Relaxed structures: Pm-3m HfIr3(110) on P21/c Ca3WO6(010)

2 cells of HfIr3(110) on 1 of Ca3WO6(010), with [1-10] along [100]; the film is strained by +1.5% and −0.7% in the plane and −0.2% along its normal. The learned potential PET-MAD placed the film on the substrate, for up to three pairs of terminations. DFT then relaxed up to 6 Å on each side of the interface, with the rest of the substrate held and the rest of the film rigid, and the same atoms of each slab alone.

The interface (21 Ca, 10 Hf, 30 Ir, 42 O and 7 W atoms), relaxed in r2SCAN+rVV10:
110
Lattice="5.5181 0 0 -0.049 7.967 0 0 0 48" pbc="T T F"
O 0.606 3.938 7.303
O 1.23 0.203 7.39
O 3.312 1.771 7.84
Ca 2.671 3.963 7.98
Ca 0.148 5.954 8.026
Ca -0.004 2.08 8.291
W 2.682 0.155 8.489
O 2.414 6.21 8.468
O 4.418 7.691 9.015
O 4.513 4.571 9.579
O 1.937 0.573 10.07
O 1.608 3.686 10.097
O 4.903 2.21 10.72
Ca 2.814 5.79 10.815
Ca 5.451 0.039 11.11
W -0.005 3.988 11.067
O 0.58 5.817 11.385
Ca 2.705 2.197 11.536
O 3.951 4.345 12.176
O 3.631 7.401 12.415
O 0.896 3.417 12.716
O 1.186 0.404 13.002
O 3.387 1.795 13.707
Ca 5.389 6.024 13.671
W 2.759 0 14.018
Ca 2.735 3.983 14.018
O 2.082 6.172 14.329
Ca 0.08 1.944 14.366
O 4.283 7.563 15.034
O 4.573 4.55 15.32
O 1.838 0.566 15.622
O 1.548 3.579 15.908
O 4.866 2.189 16.613
Ca 2.815 5.927 16.576
Ca 0 0 16.924
W -0.025 3.983 16.924
O 0.604 5.778 17.235
Ca 2.654 2.04 17.272
O 3.921 4.388 17.94
O 3.631 7.401 18.226
O 0.896 3.417 18.528
O 1.186 0.404 18.814
O 3.387 1.795 19.518
Ca 5.389 6.024 19.482
W 2.759 0 19.83
Ca 2.735 3.983 19.83
O 2.082 6.172 20.141
Ca 0.08 1.944 20.177
O 4.283 7.563 20.845
O 4.573 4.55 21.131
O 1.846 0.569 21.437
O 1.516 3.558 21.666
Ca 2.813 5.899 22.389
O 4.864 2.161 22.455
W 5.485 3.971 22.728
Ca -0.026 7.944 22.718
O 0.601 5.766 23.04
Ca 2.644 2.089 23.084
O 3.904 4.34 23.744
O 3.671 7.386 24.032
O 0.963 3.413 24.265
O 1.191 0.389 24.647
Ca 5.41 5.962 25.282
O 3.2 1.796 25.392
W 2.704 7.902 25.599
Ca 2.681 3.995 25.742
Ca 5.444 1.976 25.78
O 2.104 6.183 25.865
O 4.537 7.746 26.43
O 4.814 4.112 26.495
Ir 1.938 0.053 28.391
Hf 4.714 4.065 28.449
Hf 4.62 7.906 28.433
Ir 1.951 3.992 28.624
Ir 0.586 1.969 29.699
Ir 3.302 1.986 29.742
Ir 0.589 6.03 29.746
Ir 3.264 6.004 29.774
Hf 1.965 0.023 31.232
Ir 4.719 0.018 31.169
Hf 1.926 3.992 31.242
Ir 4.692 3.999 31.188
Ir 0.567 2.005 32.54
Ir 3.33 2.006 32.54
Ir 0.542 5.997 32.551
Ir 3.303 5.996 32.55
Ir 1.958 0.017 33.939
Hf 4.718 0.016 33.939
Ir 1.933 4 33.939
Hf 4.693 4 33.939
Ir 0.568 2.007 35.325
Ir 3.326 2.009 35.324
Ir 0.543 5.991 35.325
Ir 3.302 5.992 35.324
Hf 1.957 0.018 36.714
Ir 4.718 0.016 36.7
Hf 1.932 4.001 36.714
Ir 4.693 4 36.7
Ir 0.557 2.01 38.088
Ir 3.337 2.005 38.087
Ir 0.533 5.994 38.088
Ir 3.312 5.988 38.087
Ir 1.959 0.016 39.535
Hf 4.717 0.018 39.467
Ir 1.934 4 39.535
Hf 4.692 4.002 39.467
Ir 0.575 2.004 40.719
Ir 3.328 2.009 40.721
Ir 0.55 5.987 40.719
Ir 3.303 5.992 40.721

The strained slab of Pm-3m HfIr3(110) alone (10 Hf and 30 Ir atoms), relaxed in r2SCAN+rVV10:
40
Lattice="5.5181 0 0 -0.049 7.967 0 0 0 25.6" pbc="T T F"
Hf 4.615 3.937 6.705
Hf 4.591 7.921 6.705
Ir 1.856 3.937 6.751
Ir 1.832 7.92 6.752
Ir 0.503 1.946 7.925
Ir 3.233 1.944 7.923
Ir 0.479 5.929 7.925
Ir 3.209 5.928 7.923
Ir 4.615 3.937 9.329
Ir 4.591 7.92 9.329
Hf 1.856 3.938 9.4
Hf 1.831 7.921 9.4
Ir 0.487 1.945 10.745
Ir 3.249 1.946 10.745
Ir 0.462 5.929 10.745
Ir 3.225 5.929 10.745
Ir 1.855 3.938 12.127
Hf 4.615 3.937 12.127
Ir 1.83 7.922 12.127
Hf 4.59 7.921 12.127
Ir 0.49 1.945 13.513
Ir 3.248 1.946 13.512
Ir 0.465 5.928 13.513
Ir 3.224 5.93 13.512
Hf 1.854 3.939 14.902
Ir 4.615 3.937 14.889
Hf 1.83 7.923 14.902
Ir 4.591 7.921 14.889
Ir 0.479 1.948 16.276
Ir 3.259 1.942 16.276
Ir 0.455 5.932 16.276
Ir 3.234 5.926 16.276
Ir 1.856 3.938 17.723
Hf 4.614 3.939 17.656
Ir 1.831 7.921 17.723
Hf 4.59 7.923 17.656
Ir 0.497 1.941 18.907
Ir 3.25 1.946 18.909
Ir 0.472 5.925 18.907
Ir 3.225 5.93 18.909

The interface (21 Ca, 10 Hf, 30 Ir, 42 O and 7 W atoms), relaxed in r2SCAN+rVV10:
110
Lattice="5.5181 0 0 -0.049 7.967 0 0 0 48" pbc="T T F"
O 3.749 7.2 7.054
O 1.146 0.306 7.573
O 3.401 1.782 8.197
Ca -0.034 6.349 8.336
W 2.743 7.961 8.312
Ca 2.848 3.916 8.643
O 2.144 6.034 8.747
Ca 0.05 1.694 9.033
O 4.231 7.63 9.63
O 4.71 4.478 9.659
O 1.778 0.382 10.143
O 1.512 3.42 10.323
Ca 2.775 6.134 10.967
O 4.821 2.172 11.163
W 5.488 3.963 11.397
Ca 5.458 7.935 11.463
Ca 2.615 1.905 11.7
O 0.619 5.74 11.68
O 3.917 4.434 12.332
O 3.631 7.401 12.696
O 0.896 3.417 12.998
O 1.186 0.404 13.284
O 3.387 1.795 13.989
Ca 5.389 6.024 13.953
W 2.759 0 14.3
Ca 2.735 3.983 14.3
Ca 0.08 1.944 14.648
O 2.082 6.172 14.611
O 4.283 7.563 15.316
O 4.573 4.55 15.602
O 1.838 0.566 15.904
O 1.548 3.579 16.19
O 4.866 2.189 16.895
Ca 2.815 5.927 16.858
Ca 0 0 17.206
W -0.025 3.983 17.206
O 0.604 5.778 17.517
Ca 2.654 2.04 17.554
O 3.921 4.388 18.222
O 3.631 7.401 18.508
O 0.896 3.417 18.81
O 1.186 0.404 19.096
O 3.387 1.795 19.8
Ca 5.389 6.024 19.764
W 2.759 0 20.112
Ca 2.735 3.983 20.112
O 2.082 6.172 20.423
Ca 0.08 1.944 20.459
O 4.283 7.563 21.127
O 4.573 4.55 21.414
O 1.834 0.596 21.687
O 1.563 3.609 22.008
Ca 2.841 5.887 22.65
O 4.9 2.202 22.723
Ca -0.032 7.949 22.945
W -0.004 3.992 23.05
Ca 2.66 2.073 23.295
O 0.637 5.778 23.298
O 3.972 4.422 24.125
O 3.676 7.347 24.235
O 0.944 3.447 24.657
O 1.19 0.246 24.797
O 3.387 1.822 25.419
Ca -0.036 6.134 25.513
W 2.828 0.035 25.81
Ca 2.771 4.03 26.038
Ca 0.012 1.685 26.137
O 2.077 6.216 26.437
O 4.325 7.619 26.82
O 1.904 0.795 27.296
Hf 1.874 6.612 28.616
Ir 4.658 6.44 28.673
Hf 1.92 2.327 28.797
Ir 4.676 2.556 28.796
Ir 3.263 4.546 29.941
Ir 0.51 4.551 29.966
Ir 0.491 0.502 30.07
Ir 3.351 0.507 30.074
Ir 1.905 2.523 31.412
Ir 1.881 6.491 31.395
Hf 4.664 2.547 31.483
Hf 4.64 6.469 31.454
Ir 0.537 0.519 32.806
Ir 3.3 0.515 32.81
Ir 0.52 4.51 32.788
Ir 3.27 4.508 32.79
Hf 1.907 2.512 34.186
Ir 4.665 2.513 34.186
Hf 1.883 6.495 34.186
Ir 4.641 6.496 34.186
Ir 0.54 0.52 35.571
Ir 3.3 0.519 35.572
Ir 0.516 4.504 35.571
Ir 3.275 4.503 35.572
Ir 1.907 2.512 36.947
Ir 1.883 6.495 36.947
Hf 4.665 2.514 36.961
Hf 4.64 6.497 36.961
Ir 0.551 0.517 38.334
Ir 3.289 0.522 38.335
Ir 0.526 4.5 38.334
Ir 3.265 4.506 38.335
Hf 1.906 2.514 39.714
Hf 1.882 6.497 39.714
Ir 4.666 2.512 39.782
Ir 4.642 6.496 39.782
Ir 0.542 0.521 40.968
Ir 3.307 0.516 40.966
Ir 0.517 4.504 40.968
Ir 3.282 4.499 40.966

The interface (21 Ca, 10 Hf, 30 Ir, 42 O and 7 W atoms), relaxed in r2SCAN+rVV10:
110
Lattice="5.5181 0 0 -0.049 7.967 0 0 0 48" pbc="T T F"
O 0.606 3.938 7.409
O 1.23 0.203 7.496
O 3.312 1.771 7.945
Ca 2.671 3.963 8.085
Ca 0.148 5.954 8.132
Ca -0.004 2.08 8.397
W 2.682 0.155 8.595
O 2.414 6.21 8.574
O 4.418 7.691 9.121
O 4.513 4.571 9.685
O 1.937 0.573 10.175
O 1.608 3.686 10.202
O 4.903 2.21 10.826
Ca 2.814 5.79 10.921
Ca 5.451 0.039 11.216
W -0.005 3.988 11.173
O 0.58 5.817 11.49
Ca 2.705 2.197 11.641
O 3.951 4.345 12.281
O 3.631 7.401 12.52
O 0.896 3.417 12.822
O 1.186 0.404 13.108
O 3.387 1.795 13.813
Ca 5.389 6.024 13.776
W 2.759 0 14.124
Ca 2.735 3.983 14.124
O 2.082 6.172 14.435
Ca 0.08 1.944 14.471
O 4.283 7.563 15.139
O 4.573 4.55 15.426
O 1.838 0.566 15.727
O 1.548 3.579 16.014
O 4.866 2.189 16.718
Ca 2.815 5.927 16.682
Ca 0 0 17.029
W -0.025 3.983 17.029
O 0.604 5.778 17.34
Ca 2.654 2.04 17.377
O 3.921 4.388 18.045
O 3.631 7.401 18.331
O 0.896 3.417 18.633
O 1.186 0.404 18.919
O 3.387 1.795 19.624
Ca 5.389 6.024 19.587
W 2.759 0 19.935
Ca 2.735 3.983 19.935
O 2.082 6.172 20.246
Ca 0.08 1.944 20.283
O 4.283 7.563 20.951
O 4.573 4.55 21.237
O 1.83 0.573 21.527
O 1.547 3.549 21.805
Ca 2.839 5.945 22.493
O 4.855 2.193 22.55
Ca 0.023 -0.001 22.843
W -0.006 3.978 22.818
O 0.627 5.78 23.121
Ca 2.646 1.99 23.21
O 3.964 4.425 23.886
O 3.621 7.492 24.054
O 0.928 3.43 24.411
O 1.22 0.461 24.734
Ca 5.441 5.927 25.356
O 3.256 1.835 25.515
Ca 2.71 4.016 25.697
W 2.729 7.937 25.726
O 2.128 6.196 25.896
Ca 5.475 1.948 26.019
O 4.558 7.696 26.438
O 5.037 4.138 26.866
Ir 3.849 0.025 28.288
Ir 1.038 0.061 28.263
Ir 1.033 4.061 28.306
Ir 3.704 4.073 28.384
Hf 2.389 2.017 29.599
Ir 5.155 2.028 29.621
Hf 2.374 6.076 29.641
Ir 5.147 6.058 29.635
Ir 1.028 0.071 31
Ir 3.785 0.077 30.987
Ir 0.993 4.036 30.98
Ir 3.793 4.036 31.004
Hf 5.164 2.05 32.406
Ir 2.405 2.058 32.374
Ir 2.381 6.038 32.379
Hf 5.137 6.043 32.397
Ir 1.038 0.063 33.763
Ir 3.796 0.064 33.762
Ir 1.013 4.046 33.763
Ir 3.772 4.048 33.762
Hf 2.404 2.055 35.148
Ir 5.162 2.056 35.148
Hf 2.38 6.039 35.148
Ir 5.138 6.04 35.148
Ir 1.045 0.062 36.537
Ir 3.791 0.062 36.536
Ir 1.02 4.046 36.537
Ir 3.766 4.045 36.536
Ir 2.406 2.055 37.944
Hf 5.16 2.056 37.889
Ir 2.381 6.038 37.944
Hf 5.136 6.039 37.889
Ir 1.035 0.059 39.351
Ir 3.802 0.062 39.357
Ir 1.01 4.042 39.351
Ir 3.778 4.045 39.357
Hf 2.402 2.054 40.582
Ir 5.163 2.053 40.553
Hf 2.378 6.038 40.582
Ir 5.139 6.036 40.553

The strained slab of Pm-3m HfIr3(110) alone (10 Hf and 30 Ir atoms), relaxed in r2SCAN+rVV10:
40
Lattice="5.5181 0 0 -0.049 7.967 0 0 0 25.6" pbc="T T F"
Ir 1.073 0.054 6.692
Ir 3.819 0.053 6.692
Ir 1.048 4.038 6.692
Ir 3.795 4.036 6.692
Hf 2.433 2.045 7.949
Hf 2.409 6.029 7.949
Ir 5.192 2.045 7.96
Ir 5.168 6.029 7.96
Ir 1.058 0.053 9.325
Ir 3.833 0.053 9.325
Ir 1.034 4.037 9.325
Ir 3.808 4.037 9.325
Ir 2.433 2.045 10.713
Hf 5.193 2.045 10.731
Ir 2.409 6.029 10.713
Hf 5.168 6.029 10.731
Ir 1.067 0.053 12.089
Ir 3.825 0.054 12.088
Ir 1.042 4.036 12.089
Ir 3.8 4.037 12.088
Hf 2.433 2.045 13.474
Ir 5.191 2.046 13.474
Hf 2.409 6.029 13.474
Ir 5.167 6.029 13.474
Ir 1.074 0.052 14.863
Ir 3.82 0.052 14.862
Ir 1.049 4.036 14.863
Ir 3.795 4.035 14.862
Hf 5.189 2.046 16.215
Hf 5.165 6.029 16.215
Ir 2.434 2.045 16.27
Ir 2.41 6.028 16.27
Ir 1.064 0.049 17.677
Ir 3.831 0.052 17.683
Ir 1.039 4.032 17.677
Ir 3.807 4.035 17.683
Hf 2.431 2.045 18.908
Ir 5.192 2.043 18.879
Hf 2.407 6.028 18.908
Ir 5.168 6.026 18.879
